Relaxed structures from a DFT study of HBr adsorbed on bare Al(111)

They can include metastable forms and reference structures, such as a clean host or a free molecule. Learned potentials proposed many of the starting structures, and made any amorphous part.

The free adsorbate (1 Br and 1 H atoms), relaxed in r2SCAN+rVV10:
2
pbc="F F F"
Br 0.699 0.114 -0.028
H -0.699 -0.114 0.028

A slab (64 Al, 1 Br and 1 H atoms), relaxed in r2SCAN+rVV10 with the first 32 atoms held:
66
Lattice="11.281 0 0 -5.6405 9.7697 0 0 0 24" pbc="T T F"
Al 0 1.628 5
Al 2.82 1.628 5
Al 5.641 1.628 5
Al 8.461 1.628 5
Al -1.41 4.071 5
Al 1.41 4.071 5
Al 4.23 4.071 5
Al 7.051 4.071 5
Al -2.82 6.513 5
Al 0 6.513 5
Al 2.82 6.513 5
Al 5.641 6.513 5
Al -4.23 8.956 5
Al -1.41 8.956 5
Al 1.41 8.956 5
Al 4.23 8.956 5
Al 1.41 0.814 7.303
Al 4.23 0.814 7.303
Al 7.051 0.814 7.303
Al 9.871 0.814 7.303
Al 0 3.257 7.303
Al 2.82 3.257 7.303
Al 5.641 3.257 7.303
Al 8.461 3.257 7.303
Al -1.41 5.699 7.303
Al 1.41 5.699 7.303
Al 4.23 5.699 7.303
Al 7.051 5.699 7.303
Al -2.82 8.141 7.303
Al 0 8.141 7.303
Al 2.82 8.141 7.303
Al 5.641 8.141 7.303
Al 2.808 0.008 9.622
Al 5.627 0.008 9.62
Al 8.449 0.007 9.62
Al 11.269 0.008 9.623
Al 1.399 2.449 9.621
Al 4.218 2.451 9.623
Al 7.038 2.45 9.619
Al 9.86 2.45 9.62
Al -0.012 4.892 9.617
Al 2.81 4.892 9.622
Al 5.628 4.891 9.623
Al 8.448 4.893 9.621
Al -1.425 7.337 9.617
Al 1.399 7.334 9.616
Al 4.221 7.335 9.62
Al 7.039 7.335 9.621
Al 5.624 1.639 11.95
Al 8.444 1.638 11.944
Al -1.427 4.083 11.947
Al 1.395 4.081 11.945
Al 7.034 4.081 11.95
Al -0.022 6.527 11.931
Al 2.806 6.524 11.943
Al -1.428 8.966 11.95
Al 1.393 8.964 11.945
Al -0.016 1.64 11.953
Al 2.805 1.64 11.953
Al 4.215 4.081 11.956
Al -2.837 6.525 11.95
Al 5.625 6.523 11.952
Al -4.247 8.967 11.953
Al 4.215 8.966 11.952
H 1.405 5.738 14.232
Br 1.231 5.844 15.67

A slab (64 Al, 1 Br and 1 H atoms), relaxed in r2SCAN+rVV10 with the first 32 atoms held:
66
Lattice="11.281 0 0 -5.6405 9.7697 0 0 0 24" pbc="T T F"
Al 0 1.628 5
Al 2.82 1.628 5
Al 5.641 1.628 5
Al 8.461 1.628 5
Al -1.41 4.071 5
Al 1.41 4.071 5
Al 4.23 4.071 5
Al 7.051 4.071 5
Al -2.82 6.513 5
Al 0 6.513 5
Al 2.82 6.513 5
Al 5.641 6.513 5
Al -4.23 8.956 5
Al -1.41 8.956 5
Al 1.41 8.956 5
Al 4.23 8.956 5
Al 1.41 0.814 7.303
Al 4.23 0.814 7.303
Al 7.051 0.814 7.303
Al 9.871 0.814 7.303
Al 0 3.257 7.303
Al 2.82 3.257 7.303
Al 5.641 3.257 7.303
Al 8.461 3.257 7.303
Al -1.41 5.699 7.303
Al 1.41 5.699 7.303
Al 4.23 5.699 7.303
Al 7.051 5.699 7.303
Al -2.82 8.141 7.303
Al 0 8.141 7.303
Al 2.82 8.141 7.303
Al 5.641 8.141 7.303
Al 2.807 0.008 9.62
Al 5.628 0.008 9.62
Al 8.447 0.008 9.622
Al 11.267 0.009 9.619
Al 4.218 2.45 9.621
Al 7.038 2.45 9.622
Al 1.396 2.451 9.62
Al 9.858 2.45 9.623
Al -0.013 4.892 9.623
Al 2.807 4.892 9.621
Al 5.627 4.892 9.622
Al 8.448 4.892 9.622
Al -1.422 7.334 9.619
Al 1.396 7.335 9.622
Al 4.217 7.335 9.621
Al 7.038 7.334 9.619
Al 2.801 1.64 11.945
Al -2.839 6.526 11.95
Al 2.801 6.524 11.949
Al -4.25 8.967 11.941
Al -1.428 8.967 11.944
Al -0.021 1.641 11.95
Al 5.622 1.639 11.951
Al 8.442 1.64 11.951
Al -1.429 4.083 11.951
Al 1.39 4.082 11.952
Al 4.211 4.081 11.952
Al 7.032 4.082 11.95
Al -0.019 6.525 11.952
Al 5.622 6.525 11.95
Al 1.39 8.967 11.952
Al 4.211 8.968 11.951
H 2.661 0.18 14.325
Br 2.672 0.024 15.762

A slab (64 Al, 1 Br and 1 H atoms), relaxed in r2SCAN+rVV10 with the first 32 atoms held:
66
Lattice="11.281 0 0 -5.6405 9.7697 0 0 0 24" pbc="T T F"
Al 0 1.628 5
Al 2.82 1.628 5
Al 5.641 1.628 5
Al 8.461 1.628 5
Al -1.41 4.071 5
Al 1.41 4.071 5
Al 4.23 4.071 5
Al 7.051 4.071 5
Al -2.82 6.513 5
Al 0 6.513 5
Al 2.82 6.513 5
Al 5.641 6.513 5
Al -4.23 8.956 5
Al -1.41 8.956 5
Al 1.41 8.956 5
Al 4.23 8.956 5
Al 1.41 0.814 7.303
Al 4.23 0.814 7.303
Al 7.051 0.814 7.303
Al 9.871 0.814 7.303
Al 0 3.257 7.303
Al 2.82 3.257 7.303
Al 5.641 3.257 7.303
Al 8.461 3.257 7.303
Al -1.41 5.699 7.303
Al 1.41 5.699 7.303
Al 4.23 5.699 7.303
Al 7.051 5.699 7.303
Al -2.82 8.141 7.303
Al 0 8.141 7.303
Al 2.82 8.141 7.303
Al 5.641 8.141 7.303
Al 2.805 0.008 9.619
Al 5.627 0.008 9.619
Al 8.45 0.007 9.618
Al 11.269 0.007 9.621
Al 1.397 2.449 9.621
Al 4.217 2.45 9.621
Al 7.037 2.45 9.62
Al 9.858 2.45 9.622
Al -0.012 4.891 9.619
Al 2.808 4.893 9.622
Al 5.627 4.892 9.62
Al 8.448 4.893 9.621
Al -1.424 7.335 9.619
Al 1.398 7.334 9.62
Al 4.217 7.334 9.622
Al 7.037 7.335 9.621
Al 5.622 1.638 11.949
Al 8.443 1.638 11.95
Al -1.428 4.081 11.95
Al 7.033 4.081 11.948
Al -2.838 6.524 11.95
Al -0.018 6.521 11.941
Al -1.432 8.968 11.939
Al 1.394 8.967 11.941
Al -0.018 1.639 11.952
Al 2.801 1.638 11.951
Al 1.393 4.081 11.951
Al 4.212 4.081 11.95
Al 2.803 6.523 11.953
Al 5.622 6.523 11.951
Al -4.249 8.966 11.952
Al 4.213 8.965 11.951
H 0.057 8.107 14.233
Br 0.042 8.118 15.685

A slab (64 Al, 1 Br and 1 H atoms), relaxed in r2SCAN+rVV10 with the first 32 atoms held:
66
Lattice="11.281 0 0 -5.6405 9.7697 0 0 0 24" pbc="T T F"
Al 0 1.628 5
Al 2.82 1.628 5
Al 5.641 1.628 5
Al 8.461 1.628 5
Al -1.41 4.071 5
Al 1.41 4.071 5
Al 4.23 4.071 5
Al 7.051 4.071 5
Al -2.82 6.513 5
Al 0 6.513 5
Al 2.82 6.513 5
Al 5.641 6.513 5
Al -4.23 8.956 5
Al -1.41 8.956 5
Al 1.41 8.956 5
Al 4.23 8.956 5
Al 1.41 0.814 7.303
Al 4.23 0.814 7.303
Al 7.051 0.814 7.303
Al 9.871 0.814 7.303
Al 0 3.257 7.303
Al 2.82 3.257 7.303
Al 5.641 3.257 7.303
Al 8.461 3.257 7.303
Al -1.41 5.699 7.303
Al 1.41 5.699 7.303
Al 4.23 5.699 7.303
Al 7.051 5.699 7.303
Al -2.82 8.141 7.303
Al 0 8.141 7.303
Al 2.82 8.141 7.303
Al 5.641 8.141 7.303
Al 0.001 0.007 9.609
Al 2.8 0.01 9.61
Al 8.47 0.004 9.595
Al 1.401 2.448 9.601
Al 4.212 2.442 9.613
Al 7.035 2.448 9.609
Al -1.415 2.457 9.602
Al 0 4.923 9.625
Al 2.821 4.893 9.597
Al 5.627 4.896 9.604
Al 8.448 4.904 9.6
Al -4.238 7.345 9.622
Al 4.221 7.335 9.617
Al -0.017 9.768 9.648
Al -1.391 7.336 9.665
Al 1.376 7.328 9.652
Al -0.007 1.625 11.93
Al 2.801 1.638 11.949
Al 5.625 1.649 11.926
Al 8.463 1.641 11.931
Al -1.434 4.05 11.887
Al 1.425 4.04 11.89
Al 4.223 4.075 11.93
Al 7.038 4.083 11.931
Al -2.829 6.524 11.921
Al 2.818 6.521 11.91
Al 5.633 6.523 11.943
Al -1.484 9.002 11.936
Al 1.468 9.004 11.918
Al 4.247 8.962 11.936
Al -4.256 8.971 11.953
Al -0.005 6.434 12.303
H 0.014 8.335 12.776
Br 0.03 6.117 14.653

A slab (64 Al, 1 Br and 1 H atoms), relaxed in rev-vdW-DF2 with the first 32 atoms held:
66
Lattice="11.4311 0 0 -5.7155 9.8996 0 0 0 24.3192" pbc="T T F"
Al 0 1.65 5.066
Al 2.857 1.65 5.066
Al 5.716 1.65 5.066
Al 8.573 1.65 5.066
Al -1.429 4.125 5.066
Al 1.429 4.125 5.066
Al 4.286 4.125 5.066
Al 7.145 4.125 5.066
Al -2.857 6.6 5.066
Al 0 6.6 5.066
Al 2.857 6.6 5.066
Al 5.716 6.6 5.066
Al -4.286 9.075 5.066
Al -1.429 9.075 5.066
Al 1.429 9.075 5.066
Al 4.286 9.075 5.066
Al 1.429 0.825 7.4
Al 4.286 0.825 7.4
Al 7.145 0.825 7.4
Al 10.002 0.825 7.4
Al 0 3.3 7.4
Al 2.858 3.3 7.4
Al 5.716 3.3 7.4
Al 8.573 3.3 7.4
Al -1.429 5.775 7.4
Al 1.429 5.775 7.4
Al 4.286 5.775 7.4
Al 7.145 5.775 7.4
Al -2.857 8.249 7.4
Al 0 8.249 7.4
Al 2.858 8.249 7.4
Al 5.716 8.249 7.4
Al 0.011 4.941 9.748
Al 5.725 4.944 9.749
Al -1.42 7.419 9.746
Al 1.44 7.418 9.749
Al -2.852 9.896 9.747
Al 0.009 9.895 9.746
Al 2.871 9.894 9.747
Al -1.418 2.469 9.753
Al 1.439 2.469 9.753
Al 4.295 2.47 9.751
Al 7.155 2.47 9.75
Al -2.848 4.944 9.75
Al 2.868 4.944 9.753
Al -4.278 7.42 9.751
Al 4.297 7.418 9.753
Al -5.705 9.894 9.753
Al 0.021 1.638 12.125
Al 2.878 1.639 12.123
Al 5.736 1.637 12.118
Al 8.595 1.637 12.122
Al -1.407 4.112 12.122
Al 1.452 4.113 12.124
Al 4.309 4.112 12.121
Al 7.167 4.112 12.118
Al -2.836 6.589 12.119
Al 0.022 6.583 12.107
Al 2.881 6.586 12.124
Al 5.738 6.587 12.122
Al -4.267 9.063 12.123
Al -1.415 9.067 12.099
Al 1.454 9.064 12.106
Al 4.309 9.06 12.124
H 0.135 8.198 14.331
Br 0.068 8.243 15.802

A slab (64 Al, 1 Br and 1 H atoms), relaxed in vdW-DF2 with the first 32 atoms held:
66
Lattice="11.5698 0 0 -5.7849 10.0198 0 0 0 24.6144" pbc="T T F"
Al 0 1.67 5.128
Al 2.892 1.67 5.128
Al 5.785 1.67 5.128
Al 8.678 1.67 5.128
Al -1.446 4.175 5.128
Al 1.446 4.175 5.128
Al 4.338 4.175 5.128
Al 7.231 4.175 5.128
Al -2.892 6.68 5.128
Al 0 6.68 5.128
Al 2.892 6.68 5.128
Al 5.785 6.68 5.128
Al -4.338 9.185 5.128
Al -1.446 9.185 5.128
Al 1.446 9.185 5.128
Al 4.338 9.185 5.128
Al 1.446 0.835 7.49
Al 4.338 0.835 7.49
Al 7.231 0.835 7.49
Al 10.124 0.835 7.49
Al 0 3.34 7.49
Al 2.892 3.34 7.49
Al 5.785 3.34 7.49
Al 8.678 3.34 7.49
Al -1.446 5.845 7.49
Al 1.446 5.845 7.49
Al 4.338 5.845 7.49
Al 7.231 5.845 7.49
Al -2.892 8.349 7.49
Al 0 8.349 7.49
Al 2.892 8.349 7.49
Al 5.785 8.349 7.49
Al -1.422 2.491 9.873
Al 1.47 2.491 9.872
Al 4.362 2.492 9.869
Al 7.256 2.491 9.869
Al -2.868 4.995 9.87
Al 0.024 4.993 9.867
Al 2.917 4.996 9.871
Al 5.809 4.996 9.868
Al -4.316 7.501 9.87
Al -1.424 7.5 9.866
Al 1.472 7.5 9.868
Al 4.363 7.5 9.871
Al -5.761 10.006 9.872
Al -2.872 10.008 9.866
Al 0.024 10.007 9.865
Al 2.919 10.007 9.867
Al 0.039 1.647 12.284
Al 2.931 1.649 12.281
Al 5.825 1.646 12.276
Al 8.718 1.647 12.281
Al -1.406 4.152 12.282
Al 1.488 4.152 12.283
Al 4.381 4.151 12.278
Al 7.273 4.151 12.276
Al -2.852 6.657 12.277
Al 0.04 6.653 12.262
Al 2.934 6.656 12.28
Al 5.826 6.655 12.278
Al -4.301 9.162 12.281
Al -1.413 9.165 12.256
Al 1.489 9.163 12.263
Al 4.379 9.16 12.282
H 0.225 8.223 14.778
Br 0.18 8.242 16.238

The free adsorbate (1 Br and 1 H atoms), relaxed in rev-vdW-DF2:
2
pbc="F F F"
Br 0.706 0.115 -0.028
H -0.706 -0.115 0.028

The free adsorbate (1 Br and 1 H atoms), relaxed in vdW-DF2:
2
pbc="F F F"
Br 0.708 0.115 -0.028
H -0.708 -0.115 0.028

A slab (64 Al, 1 Br and 1 H atoms), relaxed in rev-vdW-DF2 with the first 32 atoms held:
66
Lattice="11.4311 0 0 -5.7155 9.8996 0 0 0 24.3192" pbc="T T F"
Al 0 1.65 5.066
Al 2.857 1.65 5.066
Al 5.716 1.65 5.066
Al 8.573 1.65 5.066
Al -1.429 4.125 5.066
Al 1.429 4.125 5.066
Al 4.286 4.125 5.066
Al 7.145 4.125 5.066
Al -2.857 6.6 5.066
Al 0 6.6 5.066
Al 2.857 6.6 5.066
Al 5.716 6.6 5.066
Al -4.286 9.075 5.066
Al -1.429 9.075 5.066
Al 1.429 9.075 5.066
Al 4.286 9.075 5.066
Al 1.429 0.825 7.4
Al 4.286 0.825 7.4
Al 7.145 0.825 7.4
Al 10.002 0.825 7.4
Al 0 3.3 7.4
Al 2.858 3.3 7.4
Al 5.716 3.3 7.4
Al 8.573 3.3 7.4
Al -1.429 5.775 7.4
Al 1.429 5.775 7.4
Al 4.286 5.775 7.4
Al 7.145 5.775 7.4
Al -2.857 8.249 7.4
Al 0 8.249 7.4
Al 2.858 8.249 7.4
Al 5.716 8.249 7.4
Al 2.861 0.001 9.737
Al -1.423 2.473 9.744
Al 1.433 2.469 9.739
Al 4.286 2.469 9.742
Al 7.153 2.472 9.735
Al 0.011 4.947 9.742
Al 5.712 4.947 9.729
Al 2.857 4.951 9.736
Al -4.257 7.411 9.745
Al -1.454 7.405 9.746
Al 4.297 7.424 9.728
Al 5.715 9.895 9.739
Al -2.85 4.987 9.761
Al 1.434 7.449 9.751
Al 0.036 9.877 9.766
Al 2.845 9.874 9.754
Al 0.019 1.637 12.104
Al 2.87 1.641 12.103
Al 5.732 1.644 12.085
Al 8.585 1.644 12.071
Al -1.409 4.119 12.091
Al 1.447 4.114 12.099
Al 4.299 4.115 12.091
Al 7.152 4.122 12.067
Al 0.001 6.584 12.058
Al 2.88 6.59 12.075
Al 5.734 6.585 12.058
Al -4.269 9.061 12.07
Al -1.427 9.056 12.057
Al 4.304 9.06 12.078
Al 1.446 9.058 12.44
Al -2.838 6.584 12.565
H -2.865 6.573 14.181
Br 1.463 9.082 14.815

A slab (64 Al, 1 Br and 1 H atoms), relaxed in vdW-DF2 with the first 32 atoms held:
66
Lattice="11.5698 0 0 -5.7849 10.0198 0 0 0 24.6144" pbc="T T F"
Al 0 1.67 5.128
Al 2.892 1.67 5.128
Al 5.785 1.67 5.128
Al 8.678 1.67 5.128
Al -1.446 4.175 5.128
Al 1.446 4.175 5.128
Al 4.338 4.175 5.128
Al 7.231 4.175 5.128
Al -2.892 6.68 5.128
Al 0 6.68 5.128
Al 2.892 6.68 5.128
Al 5.785 6.68 5.128
Al -4.338 9.185 5.128
Al -1.446 9.185 5.128
Al 1.446 9.185 5.128
Al 4.338 9.185 5.128
Al 1.446 0.835 7.49
Al 4.338 0.835 7.49
Al 7.231 0.835 7.49
Al 10.124 0.835 7.49
Al 0 3.34 7.49
Al 2.892 3.34 7.49
Al 5.785 3.34 7.49
Al 8.678 3.34 7.49
Al -1.446 5.845 7.49
Al 1.446 5.845 7.49
Al 4.338 5.845 7.49
Al 7.231 5.845 7.49
Al -2.892 8.349 7.49
Al 0 8.349 7.49
Al 2.892 8.349 7.49
Al 5.785 8.349 7.49
Al -2.877 5.04 9.849
Al -4.309 7.5 9.834
Al 1.461 7.534 9.845
Al 2.888 9.989 9.849
Al -1.423 2.495 9.864
Al 1.467 2.491 9.866
Al 4.349 2.492 9.874
Al 7.253 2.49 9.88
Al 0.028 4.998 9.873
Al 2.907 5.003 9.859
Al 5.793 5.003 9.875
Al -1.457 7.49 9.855
Al 4.358 7.509 9.859
Al -5.773 10.004 9.855
Al -2.876 10.017 9.873
Al 0.041 9.992 9.864
Al 8.711 1.618 12.239
Al 7.288 4.183 12.249
Al 0.026 6.683 12.231
Al 2.926 6.681 12.243
Al 5.877 6.654 12.234
Al -4.262 9.111 12.239
Al -1.394 9.127 12.243
Al 4.362 9.154 12.233
Al 0.054 1.63 12.264
Al 2.94 1.638 12.278
Al 5.842 1.604 12.272
Al 1.498 4.147 12.26
Al 4.386 4.149 12.278
Al -1.412 4.182 12.26
Al 1.507 9.142 13.028
Al -2.839 6.631 13.065
H -2.814 6.625 14.663
Br 1.536 9.136 15.41
